Relaxed structures: I4/mmm In(001) on Fm-3m TaN(100)

8 cells of In(001) on 9 of TaN(100), with [1-10] along [011]; the film is strained by −0.5% and −0.5% in the plane and +1.4% along its normal. The learned potential PET-MAD placed the film on the substrate, for up to three pairs of terminations. DFT then relaxed up to 6 Å on each side of the interface, with the rest of the substrate held and the rest of the film rigid, and the same atoms of each slab alone.

The interface (In40N54Ta54), relaxed in r2SCAN+rVV10:
148
Lattice="9.3095 0 0 0 9.3095 0 0 0 38.4" pbc="T T F"
N 2.826 3.003 7.419
N 5.929 3.003 7.419
N 9.032 3.003 7.419
N 2.826 6.106 7.419
N 5.929 6.106 7.419
N 9.032 6.106 7.419
N 2.826 9.209 7.419
N 5.929 9.209 7.419
N 9.032 9.209 7.419
Ta 1.272 1.448 7.78
Ta 4.376 1.448 7.78
Ta 7.479 1.448 7.78
Ta 1.272 4.551 7.78
Ta 4.376 4.551 7.78
Ta 7.479 4.551 7.78
Ta 1.272 7.654 7.78
Ta 4.376 7.654 7.78
Ta 7.479 7.654 7.78
Ta 2.865 3.025 9.705
Ta 5.969 3.025 9.705
Ta 9.072 3.025 9.705
Ta 2.865 6.128 9.705
Ta 5.969 6.128 9.705
Ta 9.072 6.128 9.705
Ta 2.865 9.231 9.705
Ta 5.969 9.231 9.705
Ta 9.072 9.231 9.705
N 1.314 1.476 9.956
N 4.418 1.476 9.956
N 7.521 1.476 9.956
N 1.314 4.58 9.956
N 4.418 4.58 9.956
N 7.521 4.58 9.956
N 1.314 7.683 9.956
N 4.418 7.683 9.956
N 7.521 7.683 9.956
N 2.802 3.011 11.96
N 5.905 3.011 11.96
N 9.009 3.011 11.96
N 2.802 6.114 11.96
N 5.905 6.114 11.96
N 9.009 6.114 11.96
N 2.802 9.217 11.96
N 5.905 9.217 11.96
N 9.009 9.217 11.96
Ta 1.259 1.462 12.171
Ta 4.362 1.462 12.171
Ta 7.465 1.462 12.171
Ta 1.259 4.565 12.171
Ta 4.362 4.565 12.171
Ta 7.465 4.565 12.171
Ta 1.259 7.668 12.171
Ta 4.362 7.668 12.171
Ta 7.465 7.668 12.171
Ta 3.07 0.188 14.15
Ta 6.166 0.201 14.124
Ta 9.291 0.178 14.139
Ta 3.076 3.277 14.147
Ta 6.164 3.285 14.15
Ta 9.296 3.274 14.15
Ta -0.001 6.365 14.131
Ta 3.084 6.362 14.15
Ta 6.178 6.372 14.128
N 7.724 1.736 14.416
N 7.737 4.817 14.407
N 1.538 7.921 14.42
N 4.616 7.937 14.396
N 7.727 7.927 14.38
N 1.52 1.724 14.479
N 4.611 1.731 14.475
N 1.529 4.811 14.479
N 4.616 4.815 14.474
N 6.141 0.083 16.374
N 9.176 0.072 16.39
N 6.075 6.286 16.352
N 9.189 6.358 16.387
N 3.04 0.09 16.462
N 3.038 3.226 16.531
N 6.17 3.219 16.463
N 9.201 3.24 16.465
N 3.018 6.364 16.459
Ta 7.652 4.835 16.648
Ta 4.616 7.847 16.629
Ta 7.583 7.813 16.583
Ta 4.631 1.621 16.721
Ta 7.697 1.597 16.651
Ta 1.459 1.656 16.731
Ta 1.428 4.814 16.725
Ta 4.581 4.779 16.731
Ta 1.391 7.899 16.659
Ta 0.005 0.157 18.633
Ta 6.188 0.217 18.634
Ta 0.03 6.364 18.644
Ta 6.225 6.377 18.635
Ta 3.059 0.292 18.745
Ta 0.089 3.252 18.748
Ta 3.081 3.276 18.706
Ta 6.022 3.277 18.744
Ta 3.092 6.223 18.744
N 4.56 7.925 18.719
N 7.745 7.93 18.689
N 7.734 1.807 18.76
N 7.745 4.733 18.752
N 1.634 7.915 18.774
N 1.533 1.731 19.03
N 4.604 1.721 19.009
N 1.534 4.795 19.023
N 4.641 4.834 19.019
In 5.622 7.993 21.44
In 7.802 0.741 21.469
In 7.677 5.815 21.471
In 0.551 7.868 21.485
In 3.051 0.333 21.703
In 6.015 3.242 21.7
In 0.135 3.312 21.705
In 3.132 6.213 21.699
In 3.075 3.274 22.223
In 0.867 1.057 23.928
In 5.294 1.052 23.924
In 0.871 5.484 23.93
In 5.301 5.484 23.928
In 7.728 7.927 24.008
In 7.732 3.262 24.194
In 3.082 7.92 24.192
In 3.081 0.93 26.293
In 7.735 0.93 26.293
In 0.753 3.258 26.293
In 5.408 3.258 26.293
In 3.081 5.585 26.293
In 7.735 5.585 26.293
In 0.753 7.913 26.293
In 5.408 7.913 26.293
In 0.753 0.924 28.651
In 5.408 0.924 28.651
In 3.08 3.252 28.651
In 7.735 3.252 28.651
In 0.753 5.579 28.651
In 5.408 5.579 28.651
In 3.08 7.907 28.651
In 7.735 7.907 28.651
In 3.08 0.928 31.027
In 7.735 0.928 31.027
In 0.753 3.256 31.027
In 5.408 3.256 31.027
In 3.08 5.583 31.027
In 7.735 5.583 31.027
In 0.753 7.91 31.027
In 5.408 7.91 31.027

The strained slab of I4/mmm In(001) alone (In40), relaxed in r2SCAN+rVV10:
40
Lattice="9.3095 0 0 0 9.3095 0 0 0 23.04" pbc="T T F"
In 2.817 0.671 6.785
In 7.467 0.663 6.789
In 0.49 2.996 6.785
In 5.145 2.993 6.785
In 2.817 5.32 6.785
In 7.473 5.322 6.787
In 5.142 7.643 6.787
In 0.488 7.654 6.787
In 0.491 0.664 9.165
In 5.145 0.66 9.164
In 2.819 2.99 9.165
In 7.475 2.989 9.168
In 0.492 5.32 9.164
In 5.148 5.314 9.165
In 2.819 7.644 9.168
In 7.473 7.643 9.173
In 2.836 0.672 11.521
In 7.49 0.672 11.521
In 0.508 3 11.521
In 5.163 3 11.521
In 2.836 5.327 11.521
In 7.49 5.327 11.521
In 0.508 7.654 11.521
In 5.163 7.654 11.521
In 0.508 0.666 13.88
In 5.162 0.666 13.88
In 2.835 2.994 13.88
In 7.49 2.994 13.88
In 0.508 5.321 13.88
In 5.162 5.321 13.88
In 2.835 7.648 13.88
In 7.49 7.648 13.88
In 2.835 0.67 16.255
In 7.49 0.67 16.255
In 0.508 2.998 16.255
In 5.163 2.998 16.255
In 2.835 5.325 16.255
In 7.49 5.325 16.255
In 0.508 7.652 16.255
In 5.163 7.652 16.255
